Relaxed structures from a DFT study of these cases:
- Ir (Fm-3m)
- pseudomorphic Ir on Al(100)

They can include metastable forms and reference structures, such as a clean host or a free molecule. Learned potentials proposed many of the starting structures, and made any amorphous part.

Whole layers (Al9Ir), relaxed in r2SCAN+rVV10 with the first 2 atoms held:
10
Lattice="2.821 0 0 0 2.821 0 0 0 38" pbc="T T F"
Al 0 0 2
Al 1.411 1.411 3.995
Al 0 0 5.997
Al 1.411 1.411 7.988
Al 0 0 9.993
Al 1.411 1.411 11.99
Al 0 0 13.977
Al 1.411 1.411 16.014
Al 0 0 18.145
Ir 1.411 1.411 19.588

Whole layers (Al9Ir), relaxed in PBEsol with the first 2 atoms held:
10
Lattice="2.8386 0 0 0 2.8386 0 0 0 38.2364" pbc="T T F"
Al 0 0 2.012
Al 1.419 1.419 4.02
Al 0 0 6.03
Al 1.419 1.419 8.032
Al 0 0 10.047
Al 1.419 1.419 12.052
Al 0 0 14.046
Al 1.419 1.419 16.099
Al 0 0 18.238
Ir 1.419 1.419 19.668

Whole layers (Al9Ir), relaxed in rev-vdW-DF2 with the first 2 atoms held:
10
Lattice="2.8594 0 0 0 2.8594 0 0 0 38.5172" pbc="T T F"
Al 0 0 2.027
Al 1.43 1.43 4.049
Al 0 0 6.072
Al 1.43 1.43 8.086
Al 0 0 10.113
Al 1.43 1.43 12.128
Al 0 0 14.131
Al 1.43 1.43 16.202
Al 0 0 18.36
Ir 1.43 1.43 19.785

Whole layers (Al9Ir), relaxed in RPBE with the first 2 atoms held:
10
Lattice="2.8748 0 0 0 2.8748 0 0 0 38.725" pbc="T T F"
Al 0 0 2.038
Al 1.437 1.437 4.071
Al 0 0 6.106
Al 1.437 1.437 8.132
Al 0 0 10.17
Al 1.437 1.437 12.198
Al 0 0 14.214
Al 1.437 1.437 16.291
Al 0 0 18.463
Ir 1.437 1.437 19.907

Whole layers (Al9Ir2), relaxed in r2SCAN+rVV10 with the first 2 atoms held:
11
Lattice="2.821 0 0 0 2.821 0 0 0 38" pbc="T T F"
Al 0 0 2
Al 1.411 1.411 3.995
Al 0 0 5.997
Al 1.411 1.411 7.982
Al 0 0 9.982
Al 1.411 1.411 11.978
Al 0 0 13.95
Al 1.411 1.411 15.983
Al 0 0 18.046
Ir 1.411 1.411 19.728
Ir 0 0 21.516

Whole layers (Al9Ir2), relaxed in PBEsol with the first 2 atoms held:
11
Lattice="2.8386 0 0 0 2.8386 0 0 0 38.2364" pbc="T T F"
Al 0 0 2.012
Al 1.419 1.419 4.02
Al 0 0 6.031
Al 1.419 1.419 8.028
Al 0 0 10.037
Al 1.419 1.419 12.042
Al 0 0 14.022
Al 1.419 1.419 16.068
Al 0 0 18.142
Ir 1.419 1.419 19.815
Ir 0 0 21.578

Whole layers (Al9Ir2), relaxed in rev-vdW-DF2 with the first 2 atoms held:
11
Lattice="2.8594 0 0 0 2.8594 0 0 0 38.5172" pbc="T T F"
Al 0 0 2.027
Al 1.43 1.43 4.049
Al 0 0 6.071
Al 1.43 1.43 8.078
Al 0 0 10.095
Al 1.43 1.43 12.108
Al 0 0 14.097
Al 1.43 1.43 16.156
Al 0 0 18.241
Ir 1.43 1.43 19.906
Ir 0 0 21.696

Whole layers (Al9Ir2), relaxed in RPBE with the first 2 atoms held:
11
Lattice="2.8748 0 0 0 2.8748 0 0 0 38.725" pbc="T T F"
Al 0 0 2.038
Al 1.437 1.437 4.071
Al 0 0 6.106
Al 1.437 1.437 8.126
Al 0 0 10.157
Al 1.437 1.437 12.184
Al 0 0 14.187
Al 1.437 1.437 16.256
Al 0 0 18.358
Ir 1.437 1.437 20.043
Ir 0 0 21.845

Whole layers (Al9Ir3), relaxed in r2SCAN+rVV10 with the first 2 atoms held:
12
Lattice="2.821 0 0 0 2.821 0 0 0 38" pbc="T T F"
Al 0 0 2
Al 1.411 1.411 3.995
Al 0 0 5.995
Al 1.411 1.411 7.981
Al 0 0 9.981
Al 1.411 1.411 11.973
Al 0 0 13.953
Al 1.411 1.411 15.984
Al 0 0 18.083
Ir 1.411 1.411 19.685
Ir 0 0 21.62
Ir 1.41 1.41 23.321

Whole layers (Al9Ir3), relaxed in PBEsol with the first 2 atoms held:
12
Lattice="2.8386 0 0 0 2.8386 0 0 0 38.2364" pbc="T T F"
Al 0 0 2.012
Al 1.419 1.419 4.02
Al 0 0 6.025
Al 1.419 1.419 8.019
Al 0 0 10.025
Al 1.419 1.419 12.022
Al 0 0 14.007
Al 1.419 1.419 16.049
Al 0 0 18.155
Ir 1.419 1.419 19.748
Ir 0 0 21.665
Ir 1.419 1.419 23.346

Whole layers (Al9Ir3), relaxed in rev-vdW-DF2 with the first 2 atoms held:
12
Lattice="2.8594 0 0 0 2.8594 0 0 0 38.5172" pbc="T T F"
Al 0 0 2.027
Al 1.43 1.43 4.049
Al 0 0 6.072
Al 1.43 1.43 8.082
Al 0 0 10.105
Al 1.43 1.43 12.117
Al 0 0 14.116
Al 1.43 1.43 16.181
Al 0 0 18.306
Ir 1.43 1.43 19.893
Ir 0 0 21.833
Ir 1.43 1.43 23.528

Whole layers (Al9Ir3), relaxed in RPBE with the first 2 atoms held:
12
Lattice="2.8748 0 0 0 2.8748 0 0 0 38.725" pbc="T T F"
Al 0 0 2.038
Al 1.437 1.437 4.071
Al 0 0 6.102
Al 1.437 1.437 8.12
Al 0 0 10.151
Al 1.437 1.437 12.171
Al 0 0 14.18
Al 1.437 1.437 16.248
Al 0 0 18.386
Ir 1.437 1.437 19.991
Ir 0 0 21.949
Ir 1.437 1.437 23.655

Whole layers (Al9Ir), relaxed in r2SCAN+rVV10 with the first 2 atoms held:
10
Lattice="2.821 0 0 0 2.821 0 0 0 38" pbc="T T F"
Al 0 0 2
Al 1.411 1.411 3.995
Al 0 0 5.983
Al 1.411 1.411 7.971
Al 0 0 9.964
Al 1.411 1.411 11.934
Al 0 0 13.935
Al 1.411 1.411 15.983
Ir 0 0 17.628
Al 1.411 1.411 19.249

Whole layers (Al9Ir), relaxed in PBEsol with the first 2 atoms held:
10
Lattice="2.8386 0 0 0 2.8386 0 0 0 38.2364" pbc="T T F"
Al 0 0 2.012
Al 1.419 1.419 4.02
Al 0 0 6.016
Al 1.419 1.419 8.013
Al 0 0 10.013
Al 1.419 1.419 11.989
Al 0 0 14
Al 1.419 1.419 16.055
Ir 0 0 17.69
Al 1.419 1.419 19.306

Whole layers (Al9Ir), relaxed in rev-vdW-DF2 with the first 2 atoms held:
10
Lattice="2.8594 0 0 0 2.8594 0 0 0 38.5172" pbc="T T F"
Al 0 0 2.027
Al 1.43 1.43 4.049
Al 0 0 6.06
Al 1.43 1.43 8.074
Al 0 0 10.088
Al 1.43 1.43 12.076
Al 0 0 14.106
Al 1.43 1.43 16.174
Ir 0 0 17.81
Al 1.43 1.43 19.441

Whole layers (Al9Ir), relaxed in RPBE with the first 2 atoms held:
10
Lattice="2.8748 0 0 0 2.8748 0 0 0 38.725" pbc="T T F"
Al 0 0 2.038
Al 1.437 1.437 4.071
Al 0 0 6.094
Al 1.437 1.437 8.117
Al 0 0 10.143
Al 1.437 1.437 12.144
Al 0 0 14.183
Al 1.437 1.437 16.266
Ir 0 0 17.921
Al 1.437 1.437 19.562
